Relaxed structures: amorphous Zn75Hf14In11 oxide

A learned potential made each cell by melting and quenching, and DFT then relaxed it at 0 K.

A cell of the glass, with its volume free (Hf6In6O56Zn35), relaxed in r2SCAN+rVV10:
103
Lattice="10.8323 0 0 0 10.8323 0 0 0 10.8323" pbc="T T T"
O 3.005 5.75 -0.001
Zn 10.631 3.213 0.071
Zn 3.083 3.839 0.068
Zn 4.962 6.252 0.11
O 8.288 6.472 0.133
O 2.609 0.233 0.51
Zn 6.326 2.921 0.464
Zn 10.265 6.49 0.559
O 10.386 1.325 0.738
O 8.151 3.247 0.694
Zn 4.03 9.156 0.833
O 1.582 3.131 0.929
Zn 2.052 7.177 1.122
O 5.24 10.745 1.072
O 4.564 2.67 1.222
O 10.344 4.767 1.429
Zn 1.461 1.317 1.615
O 7.643 8.33 1.622
O 0.24 7.931 1.731
Zn 9.542 9.134 1.659
Zn 7.175 6.484 1.902
O 5.322 6.001 2.087
Zn 8.719 4.173 2.282
Zn 9.463 1.479 2.421
O 3.127 8.282 2.391
Zn 1.113 4.226 2.491
In 6.623 9.878 2.473
Zn 4.489 1.172 2.574
Zn 4.599 4.246 2.638
O 8.669 10.571 2.875
O 2.849 4.902 3.036
O 2.771 1.09 3.294
O 0.272 2.292 3.348
Zn 1.437 8.821 3.276
Zn 4.342 7.138 3.435
O 7.803 5.432 3.473
O 8.36 2.72 3.738
O 5.83 0.481 3.783
O 5.86 8.438 3.909
O 0.497 10.394 3.955
O 5.517 3.519 4.225
O 0.467 4.858 4.401
O 9.016 7.862 4.404
Zn 7.216 7.259 4.549
Hf 1.474 1.271 4.723
Zn 7.305 1.286 4.731
Zn 10.154 3.286 4.729
In 9.466 9.859 4.745
O 1.413 7.6 4.788
Hf 7.251 4.187 5.023
In 2.45 5.01 5.091
In 10.466 6.601 5.064
O 3.903 6.469 5.27
Zn 5.539 9.931 5.287
Zn 4.607 2.59 5.662
O 2.587 2.93 5.696
O 7.53 10.349 5.746
O 9.093 4.34 5.985
O 6.872 5.994 6.033
Zn 2.785 8.079 6.033
O 10.488 1.862 6.194
O 7.348 2.458 6.345
O 1.87 0.207 6.369
O 5.048 0.939 6.528
O 4.37 9.071 6.536
Zn 5.026 5.992 6.772
O 9.923 9.503 6.755
O 4.808 4.032 7.082
O 10.231 6.443 7.113
Zn 3.513 10.765 7.154
Zn 0.178 0.244 7.3
Zn 8.056 9.27 7.32
Hf 9.17 2.869 7.505
Zn 8.31 6.01 7.456
O 2.114 5.187 7.644
Zn 2.941 3.41 7.682
O 1.869 8.145 7.772
In 6.661 0.867 7.86
Zn 0.256 5.152 8.305
In 10.635 8.207 8.301
O 7.852 4.309 8.367
O 4.503 6.859 8.411
O 8.693 1.158 8.454
O 8.383 7.689 8.503
Zn 4.934 8.776 8.536
Zn 5.85 3.804 8.626
O 6.694 9.705 8.67
O 10.457 3.483 8.955
Hf 2.591 6.749 9
O 3.896 10.468 9.043
O 0.274 10.241 9.057
O 3.202 2.58 9.373
O 5.929 1.92 9.526
O 0.445 6.632 9.691
Zn 1.953 9.982 9.844
Zn 9.662 0.436 10.02
Zn 7.939 4.743 10.239
O 5.877 4.67 10.343
Hf 7.506 8.342 10.267
Hf 4.172 1.115 10.356
O 2.689 8.301 10.415
O 5.527 8.113 10.666
O 8.883 9.666 10.701

A cell of the glass, with its volume free (Hf7In4O54Zn34), relaxed in r2SCAN+rVV10:
99
Lattice="10.7107 0 0 0 10.7107 0 0 0 10.7107" pbc="T T T"
Zn 4.195 5.513 0.064
Hf 8.855 6.957 0.431
O 9.969 10.272 0.553
O 8.014 2.842 0.671
Zn 1.078 5.894 0.822
Zn 0.757 8.924 0.829
O 3.159 2.214 0.93
O 0.199 2.6 1.097
O 5.309 4.226 1.11
O 6.796 9.472 1.089
O 2.73 5.131 1.347
O 9.916 5.29 1.324
Zn 2.502 0.46 1.403
Zn 5.767 7.608 1.407
O 7.255 6.406 1.537
O 4.134 10.092 1.565
Hf 5.769 0.428 1.682
Zn 10.445 0.962 1.923
Zn 8.549 9.867 1.861
Zn 6.908 3.688 1.992
O 1.433 7.595 2.216
O 9.201 8.103 2.302
In 3.845 3.539 2.477
Zn 2.948 6.519 2.728
O 1.207 0.018 2.757
O 5.574 2.111 2.893
O 4.582 7.562 2.92
Zn 9.876 4.646 3.059
O 8.891 0.492 3.305
Zn 7.91 6.863 3.34
O 8.129 3.742 3.498
Zn 4.249 9.295 3.483
In 0.085 7.97 3.71
O 6.029 10.411 3.666
O 3.663 5.097 3.969
O 3.203 2.345 4.142
Zn 9.213 2.215 4.204
O 9.597 6.292 4.235
Zn 1.806 0.644 4.451
O 0.091 3.741 4.462
O 6.621 6.365 4.663
Zn 4.73 6.598 4.704
Zn 7.72 10.195 4.744
O 3.613 10.533 4.732
Hf 5.096 1.33 4.799
In 2.156 3.955 5.029
Zn 7.136 4.503 4.971
O 1.452 6.029 5.309
O 0.759 8.872 5.383
O 5.842 3.225 5.651
O 8.305 8.675 5.803
O 3.882 7.841 5.912
O 6.704 0.629 5.962
Hf 10.296 5.328 5.968
O 1.292 1.455 6.078
O 9.108 2.093 6.103
Zn 7.367 7.082 6.349
O 8.336 5.221 6.51
Hf 1.977 7.556 6.626
Zn 3.737 9.801 6.569
Zn 9.979 9.109 6.664
Zn 7.366 2.282 6.787
O 4.412 0.977 6.942
O 3.111 3.747 6.851
O 0.402 3.988 7.216
O 10.63 6.981 7.241
Zn 2.793 1.842 7.317
Hf 10.57 1.973 7.445
In 5.033 4.184 7.429
O 6.006 6.126 7.633
O 2.271 9.268 7.671
Zn 5.969 0.101 7.757
O 10.327 10.53 7.95
O 2.742 6.482 8.161
O 6.724 3.25 8.347
Zn 7.616 5.026 8.338
Zn 2.162 4.611 8.382
Zn 4.575 7.274 8.357
O 5.05 9.226 8.665
O 1.575 1.766 8.84
O 7.505 0.133 8.903
Zn 1.403 10.473 8.852
O 9.418 2.466 9.049
Zn 10.682 6.206 8.962
O 3.996 4.178 9.315
Zn 9.216 10.061 9.473
Zn 7.439 1.907 9.726
O 8.856 5.431 9.693
O 8.309 8.231 9.721
Zn 6.663 9.214 9.786
O 0.854 4.572 9.88
Zn 3.779 9.113 10.298
Zn 4.712 2.812 10.437
Zn 1.712 2.785 10.523
O 0.133 7.343 10.531
O 4.642 7.363 10.513
O 5.727 1.259 10.593
Hf 9.658 3.651 10.649
O 2.097 9.943 10.562

A cell of the glass, with its volume free (Hf6In6O56Zn35), relaxed in r2SCAN+rVV10:
103
Lattice="10.732 0 0 0 10.732 0 0 0 10.732" pbc="T T T"
Zn 8.725 6.668 0.025
Zn 4.007 1.983 0.337
O 6.853 6.497 0.293
Zn 7.652 2.585 0.392
O 8.792 4.245 0.414
O 8.67 0.831 0.589
In 5.228 9.986 0.6
O 2.385 7.219 0.885
O 3.456 0.132 1.074
Hf 3.023 5.209 1.086
O 0.71 10.099 1.099
O 5.962 1.944 1.212
O 0.143 2.579 1.347
Hf 10.46 4.581 1.543
Zn 0.747 8.147 1.526
O 10.099 6.693 1.551
O 3.396 3.252 1.705
Zn 8.485 8.724 1.777
Hf 10.136 0.712 2.012
Zn 6.36 5.95 2.036
O 6.735 9.652 1.95
Zn 7.003 0.752 2.384
O 4.36 6.102 2.412
Zn 3.516 7.869 2.453
O 1.522 4.92 2.64
Zn 2.353 10.534 2.647
Zn 5.135 2.835 2.859
O 7.607 7.263 2.949
Zn 7.932 3.379 3.102
O 6.391 4.336 3.055
O 9.616 9.688 3.075
O 8.601 1.616 3.175
O 1.835 8.665 3.244
O 0.884 1.154 3.441
In 2.094 2.911 3.448
O 9.513 4.454 3.396
Zn 9.154 6.399 3.518
O 4.611 8.961 3.656
Zn 6.539 8.581 3.769
O 6.001 1.284 4.083
O 3.219 0.682 4.294
O 3.927 3.54 4.335
Zn 4.528 5.423 4.266
Zn 0.04 8.846 4.362
Zn 1.285 5.66 4.463
O 10.506 6.91 4.78
Zn 7.864 0.891 4.978
Hf 4.866 10.56 5.005
O 0.983 3.788 5.09
Zn 2.78 8.367 5.106
Zn 9.786 3.497 5.232
O 2.939 6.418 5.164
Zn 1.45 0.612 5.25
O 6.956 9.825 5.298
O 5.91 6.096 5.422
O 9.337 1.726 5.838
O 1.242 9.455 5.8
Zn 4.647 2.87 5.936
O 4.24 9.056 6.329
Zn 6.879 4.792 6.389
O 8.856 4.765 6.527
O 6.462 2.896 6.613
Zn 5.17 7.371 6.557
O 4.747 0.915 6.798
In 9.976 6.525 6.832
O 1.389 1.531 6.925
Zn 1.219 3.533 7.048
Zn 2.919 5.696 7.002
Zn 7.707 9.139 7.016
O 9.472 8.448 7.23
O 3.381 3.71 7.34
O 1.018 5.485 7.391
In 10 1.17 7.71
Zn 1.416 9.416 7.695
O 8.055 0.186 7.926
O 6.368 8.101 8.033
In 3.111 1.447 8.122
Hf 6.417 1.502 8.123
O 3.957 6.799 8.163
Zn 4.796 9.433 8.307
O 6.51 5.12 8.397
O 10.437 3.088 8.536
Zn 4.748 4.11 8.768
In 8.629 4.299 8.76
O 2.977 10.079 8.767
O 0.178 10.496 8.901
O 9.531 6.146 9.049
O 1.122 7.876 9.008
Zn 10.039 8.719 9.128
O 4.835 2.238 9.235
O 7.653 2.57 9.195
Zn 0.783 5.969 9.284
Hf 5.69 6.7 9.443
O 6.023 10.603 9.49
Zn 2.88 7.873 9.751
Zn 8.006 10.39 9.922
O 2.252 1.836 9.977
Zn 0.689 2.85 10.183
O 4.328 5.239 10.31
O 4.669 8.272 10.348
Zn 1.752 10.684 10.327
O 8.765 8.701 10.567
O 1.209 4.79 10.723

A cell of the glass, with its volume free (Hf7In4O54Zn34), relaxed in r2SCAN+rVV10:
99
Lattice="10.6039 0 0 0 10.6039 0 0 0 10.6039" pbc="T T T"
O 10.248 1.46 0.097
O 1.894 3.318 0.121
Hf 6.312 0.941 0.217
O 4.503 5.355 0.445
Zn 10.07 6.051 0.407
Hf 9.344 10.285 0.396
Zn 2.548 5.062 0.523
Zn 7.126 7.803 0.657
Zn 8.966 2.74 0.996
O 5.162 2.368 1.157
O 3.09 8.418 1.191
O 2.695 0.858 1.286
Zn 5.83 4.212 1.439
O 7.863 4.371 1.362
O 8.016 1.055 1.459
O 0.291 9.337 1.455
Zn 4.155 6.832 1.731
O 8.249 9 1.665
Zn 1.504 2.422 1.849
O 5.64 10.43 1.818
O 10.154 6.403 2.264
Zn 1.998 9.89 2.311
O 5.965 7.281 2.379
O 10.324 2.891 2.509
O 2.749 5.67 2.524
Hf 4.247 1.204 2.643
In 9.701 8.372 3.103
Zn 5.273 8.924 3.072
Zn 7.52 10.546 3.071
O 2.939 2.695 3.215
In 9.404 4.68 3.16
O 5.51 4.597 3.312
Zn 1.356 6.512 3.427
O 3.722 9.935 3.605
Zn 10.353 1.389 3.81
Zn 3.601 4.433 3.766
O 1.469 0.483 3.93
Zn 6.569 6.246 3.926
O 9.321 10.312 3.892
O 1.082 8.313 3.954
O 5.438 1.708 4.235
O 8.221 3.779 4.541
O 6.472 9.602 4.486
O 8.459 7.237 4.588
O 0.279 5.417 4.67
In 6.168 3.472 5.009
Zn 2.401 1.954 5.07
Hf 2.274 9.538 5.147
O 0.289 2.565 5.401
Zn 5.34 0.22 5.512
O 3.156 3.845 5.646
O 5.991 5.519 5.684
Zn 7.454 8.56 5.749
Zn 1.262 4.259 5.795
Zn 9.699 10.294 5.846
O 8.467 1.187 5.928
Zn 9.818 6.542 5.874
O 3.226 7.942 5.932
O 3.397 0.513 6.102
Hf 9.143 3.097 6.269
Zn 4.71 6.836 6.422
O 0.812 9.862 6.471
O 6.989 2.874 6.898
O 9.034 5.054 7.046
O 6.403 7.637 7.126
Zn 7.249 5.819 7.19
O 8.475 9.46 7.239
O 5.921 0.129 7.393
O 0.207 7.142 7.481
Zn 2.212 7.431 7.604
Zn 3.208 4.209 7.65
Hf 7.743 0.953 7.836
O 1.18 4.043 7.796
Zn 3.989 0.941 7.904
O 3.652 6.073 7.969
O 9.531 2.115 8.069
Zn 1.232 10.226 8.281
Zn 6.371 9.044 8.449
Zn 5.94 3.391 8.493
Zn 0.017 5.473 8.467
Zn 9.323 8.161 8.463
O 4.144 2.825 8.573
O 1.916 1.313 8.759
O 6.507 5.178 8.882
O 2.576 8.861 8.93
Hf 0.504 2.652 9.258
Zn 4.969 6.291 9.4
O 7.121 2.189 9.47
O 10.431 9.427 9.469
O 7.686 10.273 9.68
O 4.649 0.363 9.761
O 9.841 4.311 9.966
Zn 7.971 4.983 10.042
O 8.613 7.01 10.013
O 5.647 8.062 9.995
O 1.248 6.257 10.207
Zn 3.311 1.916 10.256
Zn 4.065 9.23 10.298
In 1.362 8.278 10.55

A cell of the glass, with its volume free (Hf6In6O56Zn35), relaxed in r2SCAN+rVV10:
103
Lattice="10.786 0 0 0 10.786 0 0 0 10.786" pbc="T T T"
O 2.426 7.706 0.049
Zn 9.03 1.833 0.142
O 3.652 2.023 0.206
O 8.371 6.827 0.321
O 9.314 3.815 0.408
Zn 7.782 4.887 0.452
Zn 3.204 0.19 0.914
O 0.595 5.997 0.898
O 5.659 7.243 0.953
O 3.333 5.118 1.207
Zn 5.19 5.357 1.249
O 4.647 9.732 1.223
O 1.28 2.755 1.313
Zn 9.458 10.046 1.259
O 6.495 2.083 1.49
Zn 10.286 7.451 1.482
In 6.427 0.028 1.628
Zn 3.159 3.229 1.738
O 9.711 1.06 1.825
In 0.028 4.304 1.917
Zn 2.228 6.692 1.858
Hf 7.304 7.355 2.083
O 7.781 9.314 2.153
O 6.905 5.229 2.251
Zn 0.804 1.22 2.508
O 2.274 0.016 2.581
O 10.665 9.065 2.617
Zn 4.537 8.681 2.991
O 9.1 6.807 3.102
O 4.095 2.519 3.263
Zn 6.114 2.68 3.27
O 2.857 7.743 3.365
O 9.534 3.7 3.452
Zn 9.195 1.697 3.64
O 5.353 10.376 3.618
O 1.071 5.274 3.663
O 5.976 7.452 3.698
Zn 1.596 9.317 3.733
Zn 3.717 0.696 3.782
Zn 8.192 4.972 3.786
Zn 9.472 8.919 4.074
O 7.473 1.358 4.336
O 0.274 1.649 4.383
Zn 10.62 6.668 4.398
O 6.606 3.968 4.644
O 4.07 5.096 4.583
Zn 2.535 6.218 4.669
Hf 5.823 5.895 4.927
Zn 6.767 10.386 4.929
Zn 3.836 3.244 5.095
In 0.212 3.697 5.061
O 0.478 8.371 5.172
O 2.68 10.623 5.234
O 8.231 9.15 5.436
O 7.824 6.1 5.531
O 4.996 1.857 5.937
O 2.023 3.176 5.979
O 10.414 5.58 5.994
Zn 1.549 1.211 6.092
In 7.064 2.416 6.171
Zn 4.193 10.2 6.268
O 9.366 3.246 6.501
O 2.319 6.191 6.655
O 5.422 6.76 6.703
O 5.978 9.906 6.729
Zn 6.972 8.112 6.836
Zn 1.112 9.285 6.805
Zn 9.162 10.079 6.847
O 0.075 0.175 7.001
Hf 8.675 5.154 7.069
Zn 0.597 6.639 7.321
O 8.041 0.925 7.392
Zn 3.675 7.337 7.439
O 7.043 4.043 7.526
Zn 2.437 4.367 7.471
O 2.926 9.084 7.492
Zn 9.846 1.759 7.698
Zn 4.401 2.223 7.758
O 4.328 4.166 7.782
O 2.659 1.419 8.041
O 7.518 6.523 8.309
O 0.138 8.191 8.33
O 8.132 9.075 8.348
Hf 5.75 5.31 8.515
O 9.92 5.737 8.656
Zn 3.293 10.519 8.786
Hf 6.788 10.745 8.761
O 5.829 1.69 8.928
O 4.231 6.553 9.198
O 1.693 4.26 9.299
Hf 9.11 7.589 9.33
O 5.065 9.785 9.273
O 10.448 2.189 9.458
Zn 10.535 4.225 9.693
In 1.759 2.064 9.907
Zn 1.093 8.92 10.023
Zn 2.57 5.741 10.207
O 1.944 10.646 10.229
O 6.056 4.493 10.364
O 7.745 0.275 10.544
In 4.418 8.26 10.485
Zn 5.533 2.532 10.63
O 10.054 8.778 10.726

A cell of the glass, with its volume free (Hf7In4O54Zn34), relaxed in r2SCAN+rVV10:
99
Lattice="10.6806 0 0 0 10.6806 0 0 0 10.6806" pbc="T T T"
Zn 9.019 1.184 0.018
O 6.79 1.329 0.033
Zn 3.948 4.645 0.009
Zn 1.073 6.626 0.292
O 6.642 8.347 0.272
O 5.028 6.148 0.736
O 3.768 0.292 0.793
Zn 9.178 4.465 0.949
O 4.569 3.141 0.994
Zn 1.371 3.966 1.088
O 2.519 5.544 1.154
In 5.078 9.461 1.233
Zn 9.54 9.262 1.274
O 0.694 10.237 1.353
O 1.563 2.208 1.506
O 2.997 8.291 1.489
Hf 6.904 6.618 1.607
O 0.191 7.654 1.655
O 9.1 0.693 1.899
Zn 7.254 1.31 1.989
Zn 3.332 1.757 1.958
O 8.357 5.421 2.535
Hf 3.777 6.512 2.526
O 8.251 8.121 2.452
O 10.174 3.36 2.571
O 5.456 7.935 2.612
Hf 1.518 8.981 2.739
Hf 0.172 1.333 2.769
Zn 5.284 3.659 2.768
O 6.107 10.63 2.865
O 5.617 5.547 3.134
Zn 9.731 6.878 3.104
O 6.927 2.714 3.276
O 1.899 0.163 3.485
Zn 8.552 3.714 3.631
O 4.108 2.217 3.664
Zn 1 4.337 3.748
O 2.836 5.089 3.7
In 6.956 9.001 3.858
O 2.876 7.857 4.029
O 0.149 8.459 4.105
Zn 5.747 1.291 4.315
O 9.908 0.784 4.535
O 1.106 2.573 4.529
O 10.594 5.764 4.536
Hf 2.742 1.301 4.993
Zn 6.176 6.037 5.012
O 5.837 7.938 5.335
Zn 4.091 8.744 5.321
Zn 3.434 4.496 5.446
In 1.317 7.143 5.394
Zn 10.043 9.686 5.39
O 8.115 9.427 5.532
O 4.24 0.026 5.607
O 8.969 3.429 5.604
O 5.368 4.542 5.92
O 6.46 1.658 6.097
Hf 10.476 1.992 6.136
Zn 9.497 5.309 6.064
Zn 7.075 3.503 6.248
O 1.327 0.563 6.256
O 3.329 2.738 6.302
O 7.729 6.099 6.281
O 2.299 5.748 6.495
Zn 7.604 0.244 6.726
Zn 7.267 8.088 6.775
O 0.319 8.489 6.759
Zn 4.816 1.511 7.067
O 3.275 8.413 7.117
Zn 1.844 9.703 7.31
O 9.303 0.87 7.386
O 0.705 2.965 7.724
Zn 5.054 4.93 7.786
O 6.519 9.796 7.924
O 9.766 5.516 8.016
Zn 4.718 9.315 7.987
Zn 2.59 3.04 8.122
O 6.896 4.007 8.225
Zn 2.631 6.635 8.161
O 5.906 6.678 8.278
Zn 10.407 7.49 8.336
O 8.48 7.836 8.451
Hf 7.796 5.909 8.585
O 4.085 1.898 8.733
Zn 10.319 10.665 8.697
O 3.448 4.864 8.852
Zn 10.438 3.948 9.026
O 1.462 10.622 8.967
O 1.41 7.616 9.362
Zn 7.539 9.247 9.498
Zn 7.183 2.833 9.626
O 4.188 8.967 9.81
Zn 5.159 7.322 9.898
O 9.185 10.037 10.131
O 9.057 2.996 10.186
Zn 4.838 1.592 10.406
In 2.274 9.6 10.493
O 7.746 5.717 10.592
O 0.152 4.925 10.667
